Relaxed surfaces of CsAsS5Se (Pmn21)

Miller indices refer to the conventional cell with roughly a = 7.6 Å, b = 8.2 Å, c = 7.5 Å. A slab's termination, or an adsorbate's site, needn't be the most stable one. Unless it was free, the lattice is the bulk crystal's, which may come from another functional.

A (112) slab (8 As, 8 Cs, 40 S and 8 Se atoms), relaxed in r2SCAN+rVV10 with the first 24 atoms held:
64
Lattice="11.1123 0 0 -0.9074 13.4214 0 0 0 29.7457" pbc="T T F"
S 7.931 6.445 12.614
S 8.133 12.657 12.955
S 4.068 5.539 13.328
S 5.89 0.283 13.611
Se 8.811 9.432 13.614
S 9.596 11.5 13.842
Cs 0.384 6.666 13.953
S 5.53 4.294 14.085
Se 10.862 1.506 14.446
S 5.732 10.506 14.427
As 7.12 5.885 14.738
As 6.543 12.69 14.674
S 1.259 3.024 15.05
Cs 2.167 11.676 15.118
S 7.302 9.446 15.248
S 8.681 4.527 15.3
S 2.829 1.875 15.741
S 3.031 8.087 16.083
S 10.078 0.97 16.456
Se 3.708 4.862 16.742
S -0.12 9.135 16.739
S 4.493 6.93 16.969
Cs 6.394 2.096 17.081
S -0.48 13.146 17.213
Se 9.953 10.131 7.634
S 0.395 11.66 7.98
S 1.84 10.68 9.084
Cs 1.794 6.997 9.4
S 9.001 9.965 9.624
Se 4.162 0.469 9.713
S 3.074 3.627 9.672
S 4.823 2.574 9.946
S 10.361 8.925 10.768
Cs 5.391 11.085 11.116
S 1.195 1.074 11.232
S 0.223 4.409 11.197
As 0.821 10.629 11.207
Se 4.866 6.051 11.311
S 3.022 0.218 11.609
As 1.95 3.247 11.726
S 6.385 7.579 11.848
S 2.301 9.357 12.101
Cs 8.196 2.831 12.219
S 0.611 5.932 17.503
Se 4.891 10.353 17.703
As 1.424 8.081 17.793
As 2.079 1.26 17.902
S 6.383 11.924 18.202
S 2.697 13.223 18.221
S 2.161 4.853 18.331
Cs 8.238 7.131 18.34
S 7.96 10.795 18.922
S 9.015 3.632 19.153
S 5.933 4.634 19.417
S 4.245 9.786 19.75
Se 9.709 0.464 19.959
S 10.516 2.541 20.049
Cs 0.417 11.007 20.062
S 5.701 8.543 20.48
S 6.574 1.569 20.644
As 7.34 3.778 20.782
As 7.337 10.134 21.092
S 9.033 8.855 21.272
S 8.126 0.549 21.517

A (112) slab (12 As, 12 Cs, 60 S and 12 Se atoms), relaxed in r2SCAN+rVV10 with the first 24 atoms held:
96
Lattice="11.1123 0 0 -0.9074 13.4214 0 0 0 36.0016" pbc="T T F"
S 2.829 1.875 15.741
S 3.031 8.087 16.083
S 10.078 0.97 16.456
Se 3.708 4.862 16.742
S -0.12 9.135 16.739
S 4.493 6.93 16.969
Cs 6.394 2.096 17.081
S -0.48 13.146 17.213
S 0.63 5.937 17.555
Se 4.853 10.358 17.574
As 1.441 8.12 17.802
As 2.018 1.315 17.866
Cs 8.177 7.106 18.246
S 6.361 11.876 18.178
S 2.2 4.876 18.376
S 2.671 13.379 18.428
S 7.931 10.727 18.869
S 9.041 3.518 19.211
S 4.068 9.822 19.584
Se 9.718 0.293 19.87
S 5.89 4.565 19.867
S 10.503 2.361 20.097
Cs 0.384 10.948 20.209
S 5.53 8.577 20.341
Se -0.426 10.143 7.12
S 1.203 11.529 7.667
S 9.358 10.254 8.89
S 2.292 10.494 9.086
Cs 1.714 6.888 9.51
S 3.088 3.548 9.597
Se 4.377 0.447 9.799
S 4.898 2.609 9.875
S 10.327 9.161 10.34
Se 5.317 6.145 10.437
S 7 7.512 10.975
As 0.893 10.705 10.976
S 0.247 4.252 11.331
Cs 5.292 10.796 11.335
S 1.467 1.05 11.444
As 2.116 3.284 11.749
S 3.322 0.23 11.753
S 2.041 9.357 12.197
Cs 8.006 2.79 12.323
S 4.136 6.105 12.338
S 8.07 6.404 12.351
S 8.168 12.562 12.817
Se 9.106 9.398 13.313
S 9.845 11.49 13.382
S 5.118 4.762 13.541
S 5.154 13.41 13.892
Cs 0.36 6.572 14.135
As 6.735 6.292 14.316
Se 10.867 1.499 14.451
S 6.133 10.184 14.611
As 6.844 12.41 14.775
S 1.276 3.019 15.006
S 8.106 4.931 15.242
S 7.935 9.356 15.203
Cs 2.128 11.653 15.235
S 6.632 1.377 20.662
Se -0.278 5.788 20.74
As 7.442 3.549 20.941
As 7.142 10.137 21.013
S 1.246 7.317 21.278
Cs 3.139 2.51 21.439
S 8.712 8.759 21.438
S 8.186 0.303 21.484
S 2.85 6.18 21.906
S 3.056 12.368 22.378
S 10.112 5.241 22.767
S 0.858 0.062 22.875
Se 3.63 9.136 23.015
S 4.49 11.175 23.273
Cs 6.453 6.382 23.447
S 0.522 4.048 23.473
S 0.561 10.295 23.745
Se 5.824 1.193 23.999
As 1.42 12.425 24.034
As 2.161 5.609 24.098
S 7.285 2.791 24.5
S 3.683 4.148 24.458
Cs 8.269 11.477 24.5
S 2.065 9.168 24.585
S 8.909 1.69 25.155
S 9.098 7.952 25.423
S 6.007 8.987 25.728
S 5.215 0.585 26.046
Se 9.758 4.773 26.235
Cs 1.399 1.931 26.278
S 10.582 6.842 26.321
S 5.813 12.809 26.75
S 6.646 5.917 26.977
As 7.437 8.13 27.061
As 8.348 0.998 27.327
S 9.143 13.144 27.463
S 8.197 4.875 27.818

A (100) slab (6 As, 6 Cs, 30 S and 6 Se atoms), relaxed in r2SCAN+rVV10:
48
Lattice="7.5812 0 0 0 8.1721 0 0 0 38.7482" pbc="T T F"
S 6.765 3.935 7.558
S 6.894 5.947 7.965
Se 5.614 3.065 9.236
As 0.981 5.908 9.618
Cs 4.734 7.515 10.341
S 0.918 7.936 10.284
S 7.166 3.051 10.823
S 7.267 5.042 11.372
S 3.379 4.408 11.677
S 3.448 2.362 11.866
Se 2.14 5.056 13.404
As 5.032 2.169 13.587
Cs 1.047 0.566 13.836
S 4.885 0.045 13.884
S 3.675 4.864 15.021
S 3.666 2.826 15.366
S 7.433 3.667 15.69
S 7.448 5.729 15.691
Se 6.097 3.167 17.399
S 1.183 0.074 17.531
As 1.366 6.108 17.452
Cs 4.946 7.676 17.526
S 7.536 3.531 19.069
S 7.514 5.589 19.231
S 3.723 2.583 19.517
S 3.746 4.641 19.679
Cs 1.155 0.496 21.222
S 4.973 8.098 21.217
As 5.157 2.064 21.296
Se 2.307 5.005 21.349
S 3.657 2.443 23.057
S 3.642 4.505 23.058
S 7.457 5.346 23.382
S 7.465 3.308 23.727
Cs 4.838 7.606 24.912
S 1.094 8.127 24.864
As 1.241 6.003 25.161
Se 5.93 3.116 25.345
S 7.239 5.81 26.882
S 7.17 3.764 27.071
S 3.476 3.13 27.376
S 3.375 5.121 27.925
Cs 0.944 0.657 28.407
S 4.708 0.236 28.464
As 4.771 2.264 29.13
Se 1.823 5.107 29.512
S 3.104 2.226 30.783
S 2.974 4.237 31.19

A (110) slab (4 As, 4 Cs, 20 S and 4 Se atoms), relaxed in r2SCAN+rVV10 with the first 12 atoms held:
32
Lattice="7.5812 0 0 0 11.1123 0 0 0 27.8052" pbc="T T F"
S 3.506 10.685 12.135
Cs 0.946 8.038 12.164
S 4.639 7.534 12.629
S 7.296 4.473 12.739
Se 6.019 1.394 13.166
S 3.584 3.844 13.728
S 7.375 2.903 14.078
Se 2.228 5.352 14.639
S 3.506 2.274 15.066
S 0.849 10.325 15.177
Cs 4.736 9.821 15.641
S 7.296 7.174 15.671
S 3.534 9.741 8.151
Se 2.233 0.194 9.031
S 3.468 8.233 9.557
S 0.705 5.375 9.717
S 7.262 2.109 10.092
Cs 4.695 4.78 10.244
S 3.547 0.987 10.622
As 1.105 3.734 11.018
As 4.919 9.075 11.166
S 7.37 0.664 11.558
S 3.58 6.083 16.247
As 1.128 8.783 16.64
As 4.895 3.012 16.787
S 7.338 5.76 17.183
Cs 0.905 1.967 17.561
S 3.471 4.637 17.713
S 4.495 1.372 18.089
S 7.259 9.625 18.249
Se 6.024 6.552 18.774
S 7.325 8.117 19.654

A (011) slab (4 As, 4 Cs, 20 S and 4 Se atoms), relaxed in r2SCAN+rVV10 with the first 10 atoms held:
32
Lattice="7.5299 0 0 0 11.1471 0 0 0 27.5612" pbc="T T F"
As 0 6.644 12.163
As 3.765 1.193 12.277
Se 0 10.75 12.27
S 1.692 9.468 12.929
S 5.838 9.468 12.929
S 3.765 2.955 13.498
Se 3.765 6.77 13.748
Cs 0 3.153 13.813
S 2.073 6.209 15.076
S 5.457 6.209 15.076
Se 3.765 0.814 8.179
S 2.056 0.284 9.47
S 5.474 0.284 9.47
Cs 3.765 4.964 10.457
S 0 5.173 10.629
S 2.002 1.811 10.864
S 5.528 1.811 10.864
S 1.777 8.021 11.458
S 5.753 8.021 11.458
Cs 3.765 11.014 15.765
S 0 0.132 16.129
S 2.005 7.797 16.392
S 5.525 7.797 16.392
S 1.761 2.809 17.091
S 5.769 2.809 17.091
As 0 1.485 17.795
Se 0 5.559 17.876
As 3.765 7.312 17.867
S 1.72 4.296 18.513
S 5.81 4.296 18.513
S 3.765 9.213 18.874
Cs 0 9.154 19.018

A (123) slab (12 As, 12 Cs, 60 S and 12 Se atoms), relaxed in r2SCAN+rVV10 with the first 48 atoms held:
96
Lattice="13.452 0 0 -3.4654 16.7802 0 0 0 31.318" pbc="T T F"
S -0.623 3.827 12.558
S 0.635 6.968 12.63
S 5.43 15.159 12.795
S 4.661 7.144 13.079
S 3.682 11.595 13.216
Se 9.566 3.5 13.291
S 10.845 6.598 13.53
Cs -1.2 10.144 13.561
S 11.576 2.635 13.686
As 6.141 5.601 14.036
As -0.483 5.704 13.951
Cs 6.624 1.114 14.089
S 1.787 14.241 14.145
S 2.43 10.261 14.173
Se 1.52 2.169 14.39
S 9.681 5.282 14.615
S 8.614 9.715 14.625
S 9.872 12.856 14.696
S 4.681 4.266 14.861
S 0.446 13.031 15.146
S 2.932 0.702 15.283
Se 5.351 9.387 15.358
S 6.63 12.485 15.597
Cs 8.037 16.031 15.627
S 7.361 8.523 15.753
As 8.754 11.592 16.018
As 1.926 11.489 16.103
S 1.037 3.348 16.212
Cs 2.409 7.001 16.156
S -1.785 16.148 16.24
Se 10.757 8.056 16.457
S 5.466 11.17 16.682
S 4.399 15.602 16.691
S 9.122 1.963 16.763
S 0.466 10.154 16.928
S -0.303 2.139 17.213
S -1.283 6.589 17.35
Se 1.136 15.275 17.424
S 5.881 1.592 17.664
Cs 7.288 5.138 17.694
S 3.146 14.411 17.82
As 8.004 0.699 18.085
As 1.176 0.596 18.17
Cs -1.806 12.889 18.222
S 10.917 5.256 18.307
S 10.275 9.236 18.279
Se 6.542 13.944 18.523
S 4.717 0.277 18.749
Se 10.287 1.12 7.974
S 8.169 16.277 8.629
S 10.123 2.356 9.797
Cs 3.344 15.55 9.83
S 6.982 15.105 9.853
Se 6.481 7.16 10.222
S -0.077 14.638 10.335
Se 10.156 13.767 10.626
S -1.223 13.035 10.931
S 8.843 1.285 11.009
S 7.845 5.634 11.057
S 4.385 0.882 11.326
S 0.987 0.145 11.541
Cs 2.952 4.244 11.711
As 6.859 16.418 11.8
S 5.978 8.337 12.024
S 6.582 4.361 12.079
As -0.351 16.139 12.15
Cs 7.206 12.024 12.27
Se 2.247 13.037 12.337
S 10.03 15.254 12.274
S 3.712 4.718 18.801
S 4.972 7.815 18.788
S 9.614 16.06 18.849
S 8.939 8.002 19.249
S 8.013 12.499 19.364
Se 0.453 4.414 19.562
S 1.775 7.501 19.736
Cs 3.111 11.008 19.805
S 2.463 3.524 19.922
Cs 10.88 1.965 20.081
As 3.862 6.589 20.159
As 10.352 6.418 20.265
S 6.779 11.2 20.392
S 6.047 15.04 20.4
S 0.781 13.624 20.495
S 0.56 6.247 20.823
S -0.428 10.621 20.78
S 8.808 5.054 20.872
S 4.689 13.873 21.397
Se 9.807 10.315 21.62
S -2.326 13.435 21.758
S -1.638 9.392 21.909
Cs 6.805 8 22.096
As -0.176 12.553 22.077
As 6.164 12.303 22.371
S 4.786 10.757 22.884
S 9.985 12.142 22.871

A (123) slab (18 As, 18 Cs, 90 S and 18 Se atoms), relaxed in r2SCAN+rVV10 with the first 48 atoms held:
144
Lattice="13.452 0 0 -3.4654 16.7802 0 0 0 37.5181" pbc="T T F"
S 7.361 8.523 15.753
As 8.754 11.592 16.018
As 1.926 11.489 16.103
S 1.037 3.348 16.212
Cs 2.409 7.001 16.156
S -1.785 16.148 16.24
Se 10.757 8.056 16.457
S 5.466 11.17 16.682
S 4.399 15.602 16.691
S 9.122 1.963 16.763
S 0.466 10.154 16.928
S -0.303 2.139 17.213
S -1.283 6.589 17.35
Se 1.136 15.275 17.424
S 5.881 1.592 17.664
Cs 7.288 5.138 17.694
S 3.146 14.411 17.82
As 8.004 0.699 18.085
As 1.176 0.596 18.17
Cs -1.806 12.889 18.222
S 10.917 5.256 18.307
S 10.275 9.236 18.279
Se 6.542 13.944 18.523
S 4.717 0.277 18.749
S 3.649 4.709 18.758
S 4.907 7.851 18.83
S 9.703 16.041 18.995
S 8.934 8.026 19.279
S 7.954 12.477 19.417
Se 0.386 4.382 19.491
S 1.666 7.48 19.73
Cs 3.073 11.026 19.761
S 2.397 3.518 19.886
As 10.413 6.484 20.236
As 3.789 6.587 20.151
Cs 10.897 1.996 20.289
S 6.06 15.123 20.346
S 6.702 11.143 20.374
Se 5.792 3.051 20.59
S 0.502 6.164 20.815
S -0.566 10.597 20.825
S 0.692 13.738 20.896
S 8.953 5.149 21.061
S 4.719 13.914 21.346
S 7.205 1.584 21.483
Se 9.623 10.269 21.558
Cs 2.323 0.133 21.827
S -2.549 13.367 21.797
Se 9.988 0.675 7.471
S 7.948 15.943 8.218
S 10.056 2.207 9.06
Se 6.29 7.099 9.778
S 6.93 15.016 9.761
Cs 3.348 15.579 9.942
S -0.069 14.583 10.404
S 8.954 1.4 10.604
S 7.708 5.637 10.63
Se 10.132 13.794 10.633
S -1.272 13.023 11.003
S 4.393 0.849 11.473
S 5.87 8.412 11.505
As 7.054 16.646 11.47
S 1.032 0.132 11.6
Cs 2.916 4.242 11.765
S 6.527 4.435 11.825
Se 2.242 12.739 12.141
As -0.337 16.07 12.235
Cs 7.124 12.157 12.29
S 9.98 15.277 12.283
S -0.734 3.774 12.435
S 4.612 7.32 12.723
S 5.71 15.601 12.784
S 0.655 6.86 12.993
S 3.619 11.235 13.025
Se 9.442 3.463 13.057
S 11.424 2.525 13.445
S 10.716 6.525 13.479
As 6.235 5.873 13.664
Cs -1.182 10.052 13.701
S 1.924 14.045 13.906
As -0.681 5.534 14.008
Cs 6.619 1.222 14.247
S 2.368 10.125 14.231
Se 1.441 2.146 14.39
S 9.547 5.159 14.493
S 8.603 9.726 14.615
S 9.844 12.827 14.643
S 4.929 4.598 14.783
S 0.504 13.04 15.007
S 2.9 0.692 15.229
Se 5.366 9.397 15.342
S 6.63 12.508 15.636
Cs 8.031 16.081 15.695
S -1.817 9.399 21.947
As -0.428 12.478 22.228
As 6.168 12.346 22.32
S 5.953 0.23 22.407
S 5.304 4.231 22.412
Cs 6.694 7.85 22.496
Se 1.607 8.919 22.71
S -0.041 2.826 22.91
S 9.74 12.056 22.879
S 8.663 16.525 22.94
S 4.681 10.979 23.011
S 3.997 2.991 23.412
S 3.013 7.431 23.579
Se 5.398 16.231 23.612
S 10.158 2.547 23.789
Cs 11.533 5.971 23.847
S 7.387 15.336 24.053
As 12.234 1.643 24.271
As 5.413 1.388 24.394
S 1.75 6.064 24.471
Cs 2.451 13.741 24.528
S 1.095 10.048 24.552
S 8.969 1.265 24.883
Se -2.65 14.843 24.853
S 3.822 0.099 25.003
S 7.992 5.54 25.051
S 9.25 8.631 25.062
S -0.246 8.786 25.475
S -1.164 13.405 25.664
Se 4.727 5.24 25.783
S 6.063 8.321 26.034
Cs 7.42 11.847 25.99
S 6.729 4.33 26.137
Cs 1.687 2.789 26.266
As 8.149 7.395 26.432
As 1.161 7.181 26.456
S -2.379 12.044 26.634
S 5.08 14.456 26.71
S -3.196 15.899 26.731
S -0.395 5.817 27.03
S 3.874 11.443 26.978
S 4.837 7.045 27.083
S 8.934 14.665 27.7
Se 0.665 11.13 27.85
S 1.992 14.249 28.034
S 2.674 10.2 28.101
Cs 11.107 8.814 28.328
As 4.153 13.362 28.293
As 10.427 13.093 28.633
S 9.044 11.538 29.102
S 0.86 12.935 29.13

A (211) slab (8 As, 8 Cs, 40 S and 8 Se atoms), relaxed in r2SCAN+rVV10 with the first 25 atoms held:
64
Lattice="11.1471 0 0 0.8351 13.4261 0 0 0 30.4466" pbc="T T F"
S 4.312 10.691 12.905
S 9.468 3.764 13.22
Cs 10.956 7.371 13.16
S 5.294 0.802 13.257
S 6.209 5.755 14.109
As 6.644 2.181 14.191
Se 10.75 2.27 14.252
As 7.185 8.988 14.255
S 1.053 12.255 14.424
S 7.773 6.824 14.929
S 8.947 9.999 14.94
Cs 3.153 3.547 15.117
Se 1.614 10.206 15.08
S 2.617 13.413 15.113
S 8.009 0.613 15.269
S 2.853 7.202 15.453
S 9.468 1.866 16.022
S 4.312 8.366 16.337
Cs 5.8 11.973 16.277
S 11.286 5.403 16.374
S 1.053 10.357 17.227
As 1.488 6.782 17.308
As 1.193 0.164 17.373
Se 5.594 6.871 17.369
S 6.209 3.431 17.541
S 0.744 3.18 7.357
Se 1.01 1.094 8.064
S 1.984 4.288 8.584
S 2.846 11.478 9.11
Cs 2.944 7.837 9.253
S 11.053 1.187 9.983
S 4.376 12.545 10
S 11.219 9.78 10.287
Cs 4.634 2.684 10.473
As 0.821 4.339 10.635
As 1.479 11.211 11.025
Se 5.578 11.029 11.099
S 6.195 7.634 11.246
S 1.194 2.138 11.274
S 2.438 5.244 11.722
S 7.761 8.79 11.946
Se 6.733 5.594 11.953
S 2.741 9.614 12.144
S 8.025 2.589 12.306
Cs 9.182 12.303 12.261
S 2.96 1.235 17.899
S 2.606 11.421 18.061
S 7.781 4.627 18.163
Se 6.833 1.413 18.293
S 2.85 5.211 18.339
Cs 9.174 8.24 18.284
S 8.912 11.857 18.671
S 4.317 6.425 19.122
S 6.228 10.004 19.075
Cs 11.052 3.124 19.299
S 10.412 12.871 19.674
As 7.326 11.325 20.35
S 6.442 1.671 20.458
As 7.515 4.92 20.517
S 9.439 5.786 20.762
Se 11.498 11.269 20.75
S 8.043 2.734 21.173
S 8.57 9.69 21.456
S 10.042 10.811 22.35

A (211) slab (12 As, 12 Cs, 60 S and 12 Se atoms), relaxed in r2SCAN+rVV10 with the first 25 atoms held:
96
Lattice="11.1471 0 0 0.8351 13.4261 0 0 0 36.6808" pbc="T T F"
S 9.468 1.866 16.022
S 4.312 8.366 16.337
Cs 5.8 11.973 16.277
S 11.286 5.403 16.374
S 1.053 10.357 17.227
As 1.488 6.782 17.308
As 1.193 0.164 17.373
Se 5.594 6.871 17.369
S 6.209 3.431 17.541
S 2.617 11.426 18.046
S 2.955 1.174 18.057
Se 6.77 1.381 18.197
S 7.773 4.588 18.23
Cs 9.144 8.149 18.234
S 2.853 5.215 18.387
S 8.845 11.804 18.57
S 4.312 6.468 19.139
Cs 10.956 3.148 19.394
S 6.13 10.005 19.491
S 10.303 12.967 19.454
S 6.209 1.532 20.344
As 7.479 11.384 20.425
As 7.185 4.765 20.49
Se 11.585 11.473 20.486
S 1.053 8.032 20.658
S 0.725 3.168 7.342
Se 0.922 1.029 7.88
S 1.917 4.177 8.697
S 4.512 12.37 8.923
S 2.809 11.223 9.073
S 10.869 0.953 9.754
Cs 3.17 7.71 10.137
Se 6.059 11.222 10.062
S 6.79 7.677 10.315
Cs 4.394 2.276 10.465
As 0.61 4.083 10.651
Se 6.958 5.558 11.012
S 0.937 1.83 11.16
S 11.751 9.985 11.214
As 2.075 11.547 11.304
S 7.946 8.735 11.656
S 2.135 4.862 11.955
S 7.999 2.586 12.247
S 5.334 11.574 12.153
S 3.736 10.313 12.411
Cs 9.18 12.229 12.372
S 5.779 5.663 12.908
S 9.527 3.684 13.108
Cs 10.729 7.252 13.455
S 5.175 1.093 13.551
As 6.709 8.748 13.683
Se 10.727 2.159 14.205
As 6.694 2.465 14.214
S 7.069 6.509 14.264
S 1.038 12.224 14.384
S 8.294 9.654 14.806
Se 1.558 10.168 15.084
S 2.61 13.373 15.058
S 7.886 0.799 15.269
Cs 3.077 3.542 15.297
S 2.872 7.199 15.418
S 7.779 2.598 21.148
S 8.973 5.789 21.06
Se 1.648 5.992 21.362
S 2.586 9.222 21.358
Cs 4.039 12.821 21.448
S 8.835 9.806 21.463
S 2.889 3.069 21.833
S 10.287 11.043 22.236
S 0.216 1.262 22.511
Cs 5.837 7.892 22.637
S 4.414 4.154 22.718
S 1.143 6.194 23.511
As 1.519 2.544 23.649
Se 5.642 2.546 23.682
As 2.07 9.372 23.651
S 7.031 12.488 23.935
S 3.809 10.5 24.15
S 2.715 7.232 24.33
S 7.769 0.31 24.44
Cs 9.205 3.983 24.394
S 2.864 0.921 24.632
Se 7.773 10.507 24.655
S 9.068 7.581 24.995
S 4.352 2.103 25.425
S 6.31 5.777 25.352
Cs 11.893 12.334 25.424
S 10.554 8.535 26.069
As 7.485 7 26.645
As 7.585 0.65 26.78
S 7.463 10.767 26.837
S 9.491 1.575 26.948
Se 0.499 6.876 27.043
S 9.036 11.914 27.472
S 8.7 5.286 27.671
S 10.195 6.321 28.62

A (121) slab (8 As, 8 Cs, 40 S and 8 Se atoms), relaxed in r2SCAN+rVV10 with the first 32 atoms held:
64
Lattice="10.6852 0 0 0.0724 13.4518 0 0 0 31.8011" pbc="T T F"
Se 1.108 8.902 12.955
S 4.704 0.147 13.098
S 6.682 6.327 13.136
S 4.296 9.575 13.247
S 10.047 0.345 13.357
S 1.339 6.891 13.874
S 4.26 3.391 13.956
Cs 7.361 11.204 14.477
Se 1.072 3.497 14.681
S 6.793 7.578 14.775
As 4.489 1.266 14.913
S 9.603 3.99 14.923
As 4.525 8.094 15.047
Cs 2.018 11.839 15.307
S 6.757 1.394 15.483
S 4.26 4.555 15.661
Se 6.415 4.659 16.201
S 10.083 9.355 16.344
S 1.303 2.083 16.382
S 9.603 5.331 16.493
S 4.741 9.553 16.603
S 6.646 2.647 17.12
S 9.639 12.599 17.201
Cs 1.982 6.961 17.723
Se 6.451 12.705 17.927
S 1.414 3.335 18.02
As 9.868 10.474 18.159
S 4.296 13.199 18.169
As 9.832 3.851 18.293
Cs 7.325 7.595 18.552
S 1.451 10.602 18.729
S 9.567 0.311 18.907
Se 1.1 12.014 8.164
S 9.659 12.543 8.396
S 1.39 10.623 9.852
S 9.563 0.449 9.952
S 9.932 4.111 10.163
S 9.674 7.593 10.652
Cs 1.845 1.984 11.307
Se 6.394 7.687 11.412
S 1.383 11.866 11.506
S 4.259 8.242 11.666
As 9.819 12.404 11.741
As 9.85 5.521 11.75
Cs 7.424 2.596 12.16
S 1.454 5.618 12.262
S 9.656 8.755 12.349
Se 1.03 0.39 19.499
S 4.234 1.11 19.716
S 4.614 5.272 19.685
S 6.677 11.406 19.723
S 10.051 5.307 19.859
S 1.368 11.815 20.384
S 4.387 8.494 20.623
Cs 7.181 2.855 20.727
S 6.844 12.698 21.316
Cs 2.119 3.465 21.539
As 4.545 6.376 21.535
As 4.58 13.293 21.674
S 6.824 6.341 21.957
S 4.574 9.63 22.335
Se 6.736 9.611 22.784
S 4.781 1.572 22.894
S 6.961 7.567 23.613

A (311) slab (10 As, 10 Cs, 50 S and 10 Se atoms), relaxed in r2SCAN+rVV10 with the first 33 atoms held:
80
Lattice="11.1471 0 0 -4.3209 18.2951 0 0 0 29.6535" pbc="T T F"
As 1.488 9.015 12.377
Cs 4.965 0.725 12.764
S -2.303 14.178 12.765
Cs -2.003 10.52 13.057
S 6.209 5.752 13.178
S -0.844 15.476 13.438
As 1.193 2.505 13.568
S 7.773 7.011 13.659
S 2.853 7.655 13.707
S 6.13 12.563 13.979
S -4.103 17.589 13.975
S 2.955 3.617 14.071
Se 6.77 3.845 14.174
S 4.312 9.017 14.235
S 1.782 0.487 14.601
As 7.479 14.081 14.665
Se 0.438 14.179 14.709
S 8.009 0.948 15.053
Cs -0.191 5.79 15.052
Cs 3.988 15.585 15.344
S 1.053 10.818 15.465
S 9.468 2.246 15.726
As 7.185 7.57 15.856
S 2.617 12.076 15.947
S -2.303 12.72 15.994
S 6.209 4.359 16.263
S 0.974 17.628 16.267
S 8.947 8.682 16.358
Se 1.614 8.91 16.461
S -0.844 14.083 16.523
S 7.773 5.552 16.888
As 6.644 0.851 16.952
Se 10.75 0.949 16.997
S 7.97 3.954 7.924
S 1.5 13.856 7.906
S 9.632 5.148 8.16
S 2.793 15.175 8.836
Cs 8.13 0.578 9.013
Se 1.812 11.927 8.962
Se -0.193 4.032 9.546
S 5.395 2.769 9.803
As 6.861 4.327 9.967
S 2.83 9.097 10.416
S 0.234 0.691 10.832
S 0.783 12.356 10.874
Cs 5.476 13.895 10.881
As 1.688 15.599 10.867
Cs 3.156 5.444 10.991
S 4.343 10.341 11.07
S 1.797 1.939 11.34
S 8.286 3.134 11.362
S 9.908 4.401 11.469
S 0.101 7.522 11.769
S 3.315 16.67 11.78
S 2.095 13.564 11.9
Se -3.578 17.085 11.873
Se 5.584 9.067 12.41
S 2.863 6.103 17.444
Cs 5.849 10.869 17.386
Cs 3.173 2.449 17.64
S 7.043 15.646 18.004
S 0.228 4.314 18.183
S 4.377 7.289 18.213
As 2.14 12.633 18.172
S -2.577 17.02 18.247
S 3.697 17.777 18.24
S 3.91 13.794 18.442
S 1.16 9.461 18.568
S 9.484 0.814 18.807
Se 7.826 13.859 19.067
As 1.323 5.82 19.226
S 2.745 10.621 19.169
Se 5.501 5.917 19.538
Cs 0.805 15.931 19.464
S 3.416 0.455 20.52
As -2.777 17.752 20.502
S 2.628 4.413 20.555
S 4.073 5.716 21.215
S 7.531 14.471 21.169
S -2.076 15.771 21.563

A (311) slab (16 As, 16 Cs, 80 S and 16 Se atoms), relaxed in r2SCAN+rVV10 with the first 35 atoms held:
128
Lattice="11.1471 0 0 -4.3209 18.2951 0 0 0 36.5161" pbc="T T F"
As 7.185 7.57 15.856
S 2.617 12.076 15.947
S -2.303 12.72 15.994
S 6.209 4.359 16.263
S 0.974 17.628 16.267
S 8.947 8.682 16.358
Se 1.614 8.91 16.461
S -0.844 14.083 16.523
S 7.773 5.552 16.888
As 6.644 0.851 16.952
Se 10.75 0.949 16.997
S 2.853 6.014 17.34
Cs 5.8 10.855 17.339
Cs 3.153 2.355 17.632
S 7.044 15.883 17.753
S 4.312 7.311 18.013
As 2.029 12.635 18.143
S -2.539 17.141 18.234
S 3.689 17.785 18.282
S 0.139 4.398 18.554
S 1.053 9.425 18.55
S 3.791 13.748 18.646
Se 7.605 13.976 18.749
S 9.468 0.853 18.81
As 1.488 5.916 19.24
S 2.617 10.618 19.176
Se 5.594 6.014 19.284
S -2.303 11.079 19.628
Cs 0.644 15.92 19.627
Cs 9.144 7.42 19.919
S 6.209 2.653 20.041
S -0.844 12.377 20.301
As -3.127 17.701 20.431
S 7.773 3.911 20.522
S 2.853 4.555 20.569
S 1.682 13.926 7.717
S 9.611 4.721 7.763
S 7.942 3.591 8.187
Se 1.928 11.893 8.552
S 2.761 15.157 8.98
Se 0.041 3.896 9.078
S 0.833 0.455 9.964
Cs 8.364 0.524 10.03
As 7.221 4.496 10.227
S 2.944 8.92 10.23
S 4.675 10.034 10.274
S 0.609 12.041 10.327
S 5.773 2.958 10.623
As 1.369 15.288 10.872
S -0.612 4.754 11.024
Cs 5.195 13.589 11.03
Se -3.289 16.78 10.993
S 1.957 1.752 11.106
Cs 3.099 5.404 11.375
S 8.917 3.625 11.597
Se 6.022 8.991 11.713
S 1.701 13.129 11.686
S 2.848 16.252 12.111
S 0.428 7.921 12.215
As 1.939 9.43 12.315
S -2.27 14.057 12.698
S 6.637 17.183 12.815
Cs 4.702 0.62 13.113
As 0.666 2.097 13.066
S 6.238 5.749 13.147
Cs -1.855 10.443 13.291
S -0.805 15.363 13.351
S 5.009 9.493 13.627
S 7.826 6.953 13.655
S 3.391 8.224 13.668
S -3.274 18.291 14.021
S 2.212 3.177 14.088
Se 6.694 3.819 14.178
S 6.108 12.616 14.153
Se 0.441 14.112 14.714
As 7.561 14.111 14.666
S 8.034 0.931 15.009
Cs -0.196 5.752 15.194
S 1.06 10.806 15.443
Cs 3.99 15.565 15.539
S 9.501 2.234 15.673
S 6.094 9.514 20.742
S 2.959 0.553 20.81
S 7.089 14.507 20.845
Se 6.812 0.763 21.096
S 4.3 5.921 21.089
S -2.486 15.691 21.442
As 7.471 10.965 21.533
Se 0.426 11.021 21.576
Cs -0.181 2.776 22.02
S 3.819 16.289 22.058
Cs 4.024 12.544 22.197
S 0.883 7.46 22.476
As 7.2 4.498 22.739
S 2.372 8.859 22.816
S 8.804 9.537 22.793
S 5.351 17.445 22.833
S 1.079 14.653 22.981
S 8.9 5.743 23.063
S 6.31 1.339 23.176
S -0.889 10.885 23.352
Se 1.723 5.645 23.511
S 7.864 2.527 23.805
As 2.426 16.051 23.914
Se 6.547 15.93 23.986
Cs 5.748 7.826 24.07
S 3.076 2.969 24.412
Cs -1.065 17.582 24.413
S 6.989 12.308 24.937
S 0.371 1.188 25.042
As 2.03 9.437 25.059
S -2.646 13.711 25.102
S 3.719 14.533 25.115
S 3.755 10.691 25.191
S 4.564 4.12 25.277
S 1.333 6.214 25.614
S 5.247 15.748 25.766
Se 7.847 10.547 25.981
S 2.841 7.524 26.091
Cs 0.764 12.766 26.146
As 1.507 2.606 26.159
Se 5.677 2.674 26.53
S -0.941 15.536 27.276
S 2.787 1.115 27.42
As -2.773 14.472 27.354
S 7.637 11.183 28.087
S 4.228 2.373 28.171
S -1.979 12.514 28.398
